Relaxed structures from a DFT study of a free-standing (-101) film of 8 cation layers cut from monoclinic (P21/c) ZrO2; with 4 H2O taken up on each face per 35 Å² cell

They can include metastable forms, forms that only their symmetry keeps from distorting, and reference structures, such as a clean host or a free molecule. Many lattices were held, and may come from another functional. Learned potentials proposed many of the starting structures, and made any amorphous part.

A film (16 H, 40 O and 16 Zr atoms), relaxed in r2SCAN+rVV10:
72
Lattice="5.2336 0 0 0 6.7597 0 0 0 33.9" pbc="T T F"
O 2.301 6.747 6.991
H 1.888 2.956 7.084
H 3.205 6.622 7.343
H 1.736 1.412 7.426
H 1.847 6.027 7.473
O 1.478 2.352 7.717
H 4.815 2.925 8.076
O 3.976 3.416 8.108
H 4.214 4.374 8.241
O 4.328 5.955 8.77
H 4.966 6.684 8.816
O 1.762 4.842 8.976
H 0.805 4.999 9.058
Zr 2.417 2.804 9.791
O 1.386 0.879 9.914
O 3.84 1.393 10.236
Zr 2.854 6.243 10.32
O 3.486 4.207 10.862
O 0.88 3.115 11.06
Zr 0.209 1.136 11.663
O 1.27 5.888 11.842
O 3.978 6.366 12.123
Zr 5 4.391 12.261
O 4.387 2.447 12.902
O 1.765 1.332 13.042
Zr 2.372 6.137 13.716
O 1.333 4.15 13.85
O 3.862 4.629 14.098
Zr 2.82 2.637 14.227
O 3.439 0.677 14.901
O 0.819 6.342 15.034
Zr 0.198 4.375 15.694
O 1.247 2.391 15.831
O 3.948 2.87 16.081
Zr 4.996 0.889 16.228
O 4.375 5.681 16.888
O 1.758 4.588 17.014
Zr 2.379 2.618 17.673
O 1.331 0.638 17.819
O 3.863 1.117 18.07
Zr 2.814 5.894 18.207
O 3.435 3.925 18.867
O 0.821 2.831 18.999
Zr 0.202 0.872 19.674
O 1.244 5.639 19.803
O 3.948 6.118 20.051
Zr 4.988 4.13 20.185
O 4.382 2.176 20.861
O 1.768 1.061 21
Zr 2.381 5.876 21.64
O 1.359 3.901 21.778
O 3.884 4.38 22.059
Zr 2.823 2.372 22.238
O 3.495 0.392 22.839
O 0.866 6.06 23.038
Zr 0.235 4.024 23.58
O 1.221 2.114 23.665
O 4.001 2.628 23.986
Zr 5.031 0.704 24.11
H 3.418 5.267 24.842
O 4.376 5.424 24.925
H 2.344 3.582 25.086
O 1.707 4.312 25.132
H 1.59 5.892 25.661
O 1.354 0.09 25.793
H 2.193 0.58 25.826
O 4.087 1.15 26.182
H 4.461 4.235 26.426
H 4.346 2.09 26.475
H 0.585 3.638 26.559
H 4.497 0.544 26.814
O 4.913 3.515 26.909

A film (16 H, 40 O and 16 Zr atoms), relaxed in r2SCAN+rVV10:
72
Lattice="5.2336 0 0 0 6.7597 0 0 0 34.2" pbc="T T F"
H 0.491 6.381 7
O 1.409 6.62 7.176
H 1.91 2.876 7.353
H 1.441 1.398 7.732
H 1.683 5.965 7.867
O 1.433 2.364 8.018
H 4.788 2.971 8.372
O 3.937 3.44 8.377
H 4.158 4.405 8.532
O 4.339 5.904 9.132
H 4.901 6.689 9.073
O 1.762 4.867 9.263
H 0.805 5.012 9.398
Zr 2.423 2.808 10.085
O 1.403 0.892 10.209
O 3.854 1.401 10.517
Zr 2.86 6.248 10.622
O 3.469 4.2 11.177
O 0.871 3.126 11.338
Zr 0.214 1.142 11.952
O 1.271 5.894 12.136
O 3.983 6.374 12.42
Zr 5.004 4.396 12.554
O 4.4 2.449 13.2
O 1.778 1.34 13.324
Zr 2.376 6.142 14.009
O 1.337 4.155 14.14
O 3.865 4.633 14.391
Zr 2.826 2.642 14.518
O 3.439 0.681 15.196
O 0.82 6.348 15.322
Zr 0.203 4.379 15.986
O 1.253 2.396 16.122
O 3.954 2.874 16.374
Zr 5.001 0.894 16.52
O 4.382 5.685 17.18
O 1.764 4.593 17.305
Zr 2.385 2.623 17.965
O 1.337 0.642 18.11
O 3.869 1.121 18.362
Zr 2.819 5.898 18.499
O 3.44 3.929 19.159
O 0.826 2.836 19.291
Zr 0.209 0.875 19.966
O 1.25 5.643 20.095
O 3.954 6.122 20.344
Zr 4.993 4.135 20.477
O 4.389 2.18 21.154
O 1.775 1.065 21.291
Zr 2.387 5.88 21.932
O 1.366 3.905 22.07
O 3.891 4.383 22.351
Zr 2.83 2.376 22.53
O 3.501 0.396 23.134
O 0.87 6.065 23.329
Zr 0.241 4.028 23.872
O 1.227 2.119 23.958
O 4.007 2.632 24.279
Zr 5.038 0.708 24.403
H 3.427 5.27 25.137
O 4.385 5.428 25.22
H 2.356 3.588 25.373
O 1.718 4.318 25.419
H 1.604 5.897 25.946
O 1.366 0.095 26.079
H 2.204 0.586 26.112
O 4.099 1.156 26.478
H 4.475 4.243 26.714
H 4.358 2.096 26.769
H 0.597 3.644 26.855
H 4.508 0.551 27.109
O 4.923 3.522 27.2

A film (16 H, 40 O and 16 Zr atoms), relaxed in r2SCAN+rVV10:
72
Lattice="5.2336 0 0 0 6.7597 0 0 0 34.9" pbc="T T F"
H 0.522 6.375 6.991
O 1.435 6.615 7.185
H 1.93 2.872 7.368
H 1.46 1.395 7.744
H 1.699 5.96 7.88
O 1.449 2.361 8.03
H 4.799 2.97 8.385
O 3.949 3.439 8.39
H 4.17 4.404 8.547
H 4.91 6.686 9.082
O 4.353 5.898 9.152
O 1.773 4.866 9.28
H 0.816 5.013 9.413
Zr 2.435 2.806 10.1
O 1.415 0.89 10.225
O 3.865 1.399 10.531
Zr 2.872 6.245 10.639
O 3.482 4.197 11.191
O 0.885 3.123 11.355
Zr 0.226 1.139 11.966
O 1.284 5.891 12.153
O 3.995 6.371 12.436
Zr 5.015 4.393 12.571
O 4.41 2.446 13.213
O 1.786 1.336 13.343
Zr 2.388 6.139 14.026
O 1.348 4.151 14.158
O 3.876 4.629 14.406
Zr 2.84 2.637 14.533
O 3.457 0.68 15.207
O 0.839 6.344 15.346
Zr 0.215 4.375 16.002
O 1.267 2.392 16.142
O 3.967 2.871 16.39
Zr 5.012 0.889 16.538
O 4.383 5.685 17.186
O 1.761 4.587 17.336
Zr 2.398 2.618 17.981
O 1.345 0.64 18.135
O 3.881 1.117 18.38
Zr 2.831 5.895 18.519
O 3.473 3.933 19.153
O 0.866 2.826 19.335
Zr 0.217 0.873 19.993
O 1.264 5.647 20.124
O 3.961 6.118 20.364
Zr 5.005 4.128 20.49
O 4.365 2.188 21.139
O 1.735 1.047 21.382
Zr 2.404 5.885 21.97
O 1.385 3.912 22.09
O 3.924 4.378 22.379
Zr 2.853 2.355 22.583
O 3.586 0.387 23.122
O 1 6.031 23.503
Zr 0.235 4.015 23.869
O 1.272 2.173 24.028
O 4.05 2.607 24.284
Zr 5.078 0.717 24.509
H 3.303 5.435 24.812
O 4.216 5.382 25.122
O 1.285 4.391 25.789
H 1.275 5.384 26.041
O 1.163 0.164 26.188
H 2.043 3.954 26.229
H 2.781 0.678 26.287
O 3.725 0.999 26.39
H 3.977 4.383 26.384
H 3.645 1.963 26.55
H 0.688 0.303 27.014
O 3.596 3.706 27.027
H 3.737 4.057 27.909
